Relaxed structures: P21/c ZrO2(110) on C2/m Sc2Si2O7(110)

2 cells of ZrO2(110) on 3 of Sc2Si2O7(110), with [001] along [1-10]; the film is strained by +0.8% and −4.5% in the plane and +1.8% along its normal. The learned potential PET-MAD placed the film on the substrate, for up to three pairs of terminations. DFT then relaxed up to 6 Å on each side of the interface, with the rest of the substrate held and the rest of the film rigid, and the same atoms of each slab alone.

The interface (164 O, 24 Sc, 24 Si and 40 Zr atoms), relaxed in r2SCAN+rVV10:
252
Lattice="-0.7165 5.3045 0 -14.043 0 0 0 0 51.2" pbc="T T F"
O -9.759 2.594 6.744
O -5.078 2.594 6.744
O -0.397 2.594 6.744
O -11.416 0.288 6.979
O -6.735 0.288 6.979
O -2.054 0.288 6.979
Sc -13.016 3.838 7.415
Sc -8.335 3.838 7.415
Sc -3.654 3.838 7.415
Si -10.659 1.568 7.625
Si -5.978 1.568 7.625
Si -1.297 1.568 7.625
O -11.765 2.558 8.392
O -7.084 2.558 8.392
O -2.403 2.558 8.392
O -9.693 1.012 8.826
O -5.012 1.012 8.826
O -0.331 1.012 8.826
O -13.656 4.141 9.279
O -8.975 4.141 9.279
O -4.294 4.141 9.279
Si -13.829 0.021 9.971
Si -9.148 0.021 9.971
Si -4.467 0.021 9.971
Sc -12.247 2.886 10.41
Sc -7.566 2.886 10.41
Sc -2.885 2.886 10.41
O -11.127 4.656 10.752
O -6.446 4.656 10.752
O -1.765 4.656 10.752
O -12.912 0.978 10.921
O -8.231 0.978 10.921
O -3.55 0.978 10.921
O -10.85 2.13 11.902
O -6.169 2.13 11.902
O -1.488 2.13 11.902
O -13.383 3.803 11.903
O -8.702 3.803 11.903
O -4.021 3.803 11.903
Sc -11.512 0.199 12.333
Sc -6.831 0.199 12.333
Sc -2.15 0.199 12.333
Si -9.921 3.158 12.767
Si -5.24 3.158 12.767
Si -0.559 3.158 12.767
O -10.85 4.277 13.507
O -6.169 4.277 13.507
O -1.488 4.277 13.507
O -13.852 2.305 13.907
O -9.171 2.305 13.907
O -4.49 2.305 13.907
O -12.173 0.332 14.307
O -7.492 0.332 14.307
O -2.812 0.332 14.307
Si -13.102 1.452 15.048
Si -8.421 1.452 15.048
Si -3.74 1.452 15.048
Sc -11.512 4.41 15.481
Sc -6.831 4.41 15.481
Sc -2.15 4.41 15.481
O -9.64 0.806 15.912
O -4.959 0.806 15.912
O -0.278 0.806 15.912
O -12.174 2.479 15.913
O -7.492 2.479 15.913
O -2.812 2.479 15.913
O -10.133 3.63 16.99
O -5.452 3.63 16.99
O -0.771 3.63 16.99
O -12.667 5.303 16.991
O -7.986 5.303 16.991
O -3.305 5.303 16.991
Sc -10.795 1.7 17.421
Sc -6.114 1.7 17.421
Sc -1.433 1.7 17.421
Si -13.885 4.657 17.855
Si -9.204 4.657 17.855
Si -4.523 4.657 17.855
O -14.098 0.473 18.595
O -9.417 0.473 18.595
O -4.736 0.473 18.595
O -13.136 3.804 18.995
O -8.455 3.804 18.995
O -3.774 3.804 18.995
O -11.457 1.832 19.395
O -6.776 1.832 19.395
O -2.095 1.832 19.395
Si -12.386 2.951 20.136
Si -7.705 2.951 20.136
Si -3.024 2.951 20.136
Sc -10.079 0.605 20.569
Sc -5.397 0.605 20.569
Sc -0.717 0.605 20.569
O -13.634 2.314 20.953
O -8.914 2.302 20.993
O -11.456 4.004 20.97
O -6.769 3.965 21.008
O -2.092 3.972 20.995
O -4.21 2.305 21.055
O -13.992 5.181 21.869
O -11.28 1.634 21.968
O -9.455 5.177 22.038
O -6.527 1.485 22.143
O -4.792 5.111 22.096
O -1.853 1.406 22.261
Sc -10.044 3.22 22.429
Sc -0.676 3.228 22.38
Sc -5.332 3.137 22.625
Si -12.471 0.924 22.841
Si -7.789 0.842 22.955
Si -3.128 0.735 23.054
O -13.432 1.948 23.675
O -8.684 1.992 23.696
O -11.492 0.157 23.87
O -3.985 1.828 23.909
O -7.829 5.062 23.963
O -0.714 4.129 24.131
O -3.276 4.85 24.075
O -10.841 3.288 24.377
O -6.084 3.14 24.627
Si -11.531 4.614 25.02
Si -1.926 4.744 24.966
Si -7.143 4.253 25.16
Sc -9.645 2.214 25.599
Sc -14.159 2.592 25.642
O -9.6 0.185 25.675
O -1.093 0.797 25.837
Sc -4.831 1.937 26.032
O -12.753 4.188 25.983
O -8.324 3.646 26.114
O -6.276 5.29 26.057
O -1.878 3.622 26.162
O -10.641 3.05 27.329
O -3.96 3.404 27.433
O -3.637 0.74 27.481
O -6.209 2.38 27.523
O -13.589 2.41 27.614
Zr -9.475 4.754 27.72
Zr -2.507 4.947 27.752
O -10.616 0.374 27.874
Zr -5.695 4.481 28.018
Zr -12.76 4.301 28.069
O -14.579 5.063 28.272
O -7.59 4.973 28.433
O -8.621 1.471 28.659
O -1.724 1.371 28.978
Zr -3.566 2.131 29.223
Zr -10.531 1.962 29.254
Zr -6.801 1.611 29.445
Zr -13.829 1.563 29.513
O -9.748 3.94 29.585
O -2.677 3.997 29.563
O -4.919 0.573 29.721
O -12.028 0.534 29.84
O -12.365 3.156 29.764
O -5.4 3.26 29.771
O -7.445 2.821 31.145
O -7.191 0.209 31.168
O -0.184 0.19 31.21
O -0.425 2.826 31.154
O -10.081 2 31.282
O -3.183 2.106 31.302
Zr -13.057 4.447 31.431
Zr -6.045 4.463 31.42
Zr -9.293 3.979 31.593
Zr -2.289 3.989 31.624
O -4.114 4.719 31.94
O -11.133 4.649 31.981
O -12.316 0.926 32.668
O -5.294 0.926 32.668
Zr -14.151 1.653 32.981
Zr -7.129 1.653 32.981
Zr -10.387 1.188 33.184
Zr -3.366 1.188 33.184
O -13.244 3.545 33.271
O -6.222 3.545 33.271
O -8.532 0.152 33.412
O -1.511 0.152 33.412
O -8.976 2.829 33.425
O -1.954 2.829 33.425
O -11.001 2.392 34.869
O -3.98 2.392 34.869
O -11.443 5.07 34.881
O -4.421 5.07 34.881
O -13.757 1.679 35.022
O -6.736 1.679 35.022
Zr -9.588 4.036 35.109
Zr -2.567 4.036 35.109
Zr -12.847 3.569 35.313
Zr -5.825 3.569 35.313
O -7.661 4.298 35.626
O -0.64 4.298 35.626
O -8.847 0.5 36.373
O -1.826 0.5 36.373
Zr -10.682 1.227 36.685
Zr -3.661 1.227 36.685
Zr -13.941 0.762 36.888
Zr -6.919 0.762 36.888
O -9.775 3.119 36.976
O -2.754 3.119 36.976
O -12.529 2.403 37.13
O -5.507 2.403 37.13
O -12.802 5.03 37.117
O -5.78 5.03 37.117
O -7.533 1.966 38.574
O -0.511 1.966 38.574
O -7.974 4.644 38.586
O -0.953 4.644 38.586
O -10.289 1.254 38.727
O -3.267 1.254 38.727
Zr -13.142 3.61 38.814
Zr -6.12 3.61 38.814
Zr -9.378 3.143 39.018
Zr -2.357 3.143 39.018
O -11.214 3.872 39.331
O -4.192 3.872 39.331
O -13.131 5.303 40.155
O -6.109 5.303 40.155
Zr -7.201 0.829 40.355
Zr -0.18 0.829 40.355
Zr -10.449 0.322 40.553
Zr -3.427 0.322 40.553
O -13.22 2.634 40.659
O -6.199 2.634 40.659
O -9.07 1.99 40.816
O -2.048 1.99 40.816
O -9.328 4.634 40.786
O -2.307 4.634 40.786
O -11.123 1.491 42.243
O -4.101 1.491 42.243
O -11.384 4.2 42.345
O -4.363 4.2 42.345
O -14.087 1.02 42.454
O -7.066 1.02 42.454
Zr -9.589 3.096 42.602
Zr -2.568 3.096 42.602
O -7.657 3.693 42.746
O -0.635 3.693 42.746
Zr -12.886 2.734 42.821
Zr -5.864 2.734 42.821
Zr -10.72 0.357 43.949
Zr -3.699 0.357 43.949
Zr -14.669 5.232 44.084
Zr -7.648 5.232 44.084
O -9.518 1.942 44.213
O -2.497 1.942 44.213
O -9.609 4.66 44.234
O -2.587 4.66 44.234
O -12.917 4.213 44.446
O -5.895 4.213 44.446
O -12.557 1.442 44.46
O -5.535 1.442 44.46

The strained slab of P21/c ZrO2(110) alone (80 O and 40 Zr atoms), relaxed in r2SCAN+rVV10:
120
Lattice="-0.7165 5.3045 0 -14.043 0 0 0 0 30.24" pbc="T T F"
O -10.616 0.598 6.682
O -3.59 0.59 6.682
O -10.98 3.358 6.666
O -3.953 3.351 6.667
O -13.916 0.171 6.888
O -6.896 0.157 6.892
O -14.057 2.891 6.929
O -7.018 2.876 6.924
Zr -9.573 4.872 7.033
Zr -2.546 4.866 7.034
Zr -12.814 4.446 7.168
Zr -5.788 4.439 7.168
Zr -10.647 2.063 8.303
Zr -3.623 2.058 8.304
O -8.855 1.099 8.379
O -1.833 1.093 8.383
Zr -13.949 1.707 8.519
Zr -6.924 1.702 8.52
O -9.441 3.777 8.664
O -2.417 3.772 8.665
O -12.148 0.591 8.773
O -5.124 0.587 8.773
O -12.415 3.3 8.873
O -5.391 3.297 8.875
O -7.188 0.17 10.332
O -0.166 0.17 10.334
O -7.447 2.813 10.302
O -0.425 2.813 10.303
O -10.319 2.166 10.46
O -3.297 2.164 10.46
Zr -13.088 4.48 10.564
Zr -6.066 4.479 10.564
Zr -9.313 3.975 10.76
Zr -2.292 3.974 10.761
O -11.121 4.804 10.951
O -4.099 4.802 10.952
O -12.319 0.929 11.788
O -5.297 0.929 11.788
Zr -14.154 1.656 12.101
Zr -7.132 1.656 12.101
Zr -10.391 1.19 12.304
Zr -3.369 1.19 12.304
O -13.247 3.548 12.392
O -6.225 3.548 12.392
O -8.535 0.154 12.532
O -1.514 0.154 12.532
O -8.979 2.832 12.545
O -1.958 2.832 12.545
O -11.004 2.395 13.99
O -3.983 2.395 13.99
O -11.446 5.073 14.002
O -4.424 5.073 14.002
O -13.76 1.682 14.143
O -6.739 1.682 14.143
Zr -9.592 4.038 14.229
Zr -2.57 4.038 14.229
Zr -12.85 3.571 14.434
Zr -5.828 3.571 14.434
O -7.664 4.3 14.747
O -0.643 4.3 14.747
O -8.85 0.503 15.493
O -1.829 0.503 15.493
Zr -10.685 1.23 15.806
Zr -3.664 1.23 15.806
Zr -13.944 0.764 16.009
Zr -6.922 0.764 16.009
O -9.778 3.122 16.097
O -2.757 3.122 16.097
O -12.805 5.033 16.237
O -5.783 5.033 16.237
O -12.532 2.406 16.25
O -5.51 2.406 16.25
O -7.536 1.969 17.695
O -0.514 1.969 17.695
O -7.977 4.647 17.706
O -0.956 4.647 17.706
O -10.292 1.256 17.848
O -3.27 1.256 17.848
Zr -13.145 3.612 17.934
Zr -6.123 3.612 17.934
Zr -9.381 3.145 18.139
Zr -2.36 3.145 18.139
O -11.217 3.874 18.452
O -4.196 3.874 18.452
O -12.417 0.001 19.276
O -5.396 0.001 19.276
Zr -7.204 0.831 19.475
Zr -0.183 0.831 19.475
Zr -10.452 0.324 19.674
Zr -3.43 0.324 19.674
O -13.223 2.637 19.779
O -6.202 2.637 19.779
O -9.073 1.992 19.937
O -2.051 1.992 19.937
O -9.331 4.636 19.906
O -2.31 4.636 19.906
O -11.126 1.493 21.364
O -4.105 1.493 21.364
O -11.388 4.202 21.466
O -4.366 4.202 21.466
O -14.09 1.023 21.574
O -7.069 1.023 21.574
Zr -9.593 3.098 21.723
Zr -2.571 3.098 21.723
Zr -12.889 2.737 21.941
Zr -5.867 2.737 21.941
O -7.66 3.696 21.866
O -0.638 3.696 21.866
Zr -10.723 0.36 23.07
Zr -3.702 0.36 23.07
Zr -14.673 5.234 23.205
Zr -7.651 5.234 23.205
O -9.521 1.944 23.333
O -2.5 1.944 23.333
O -9.612 4.663 23.355
O -2.59 4.663 23.355
O -12.56 1.445 23.58
O -5.538 1.445 23.58
O -12.92 4.216 23.566
O -5.898 4.216 23.566
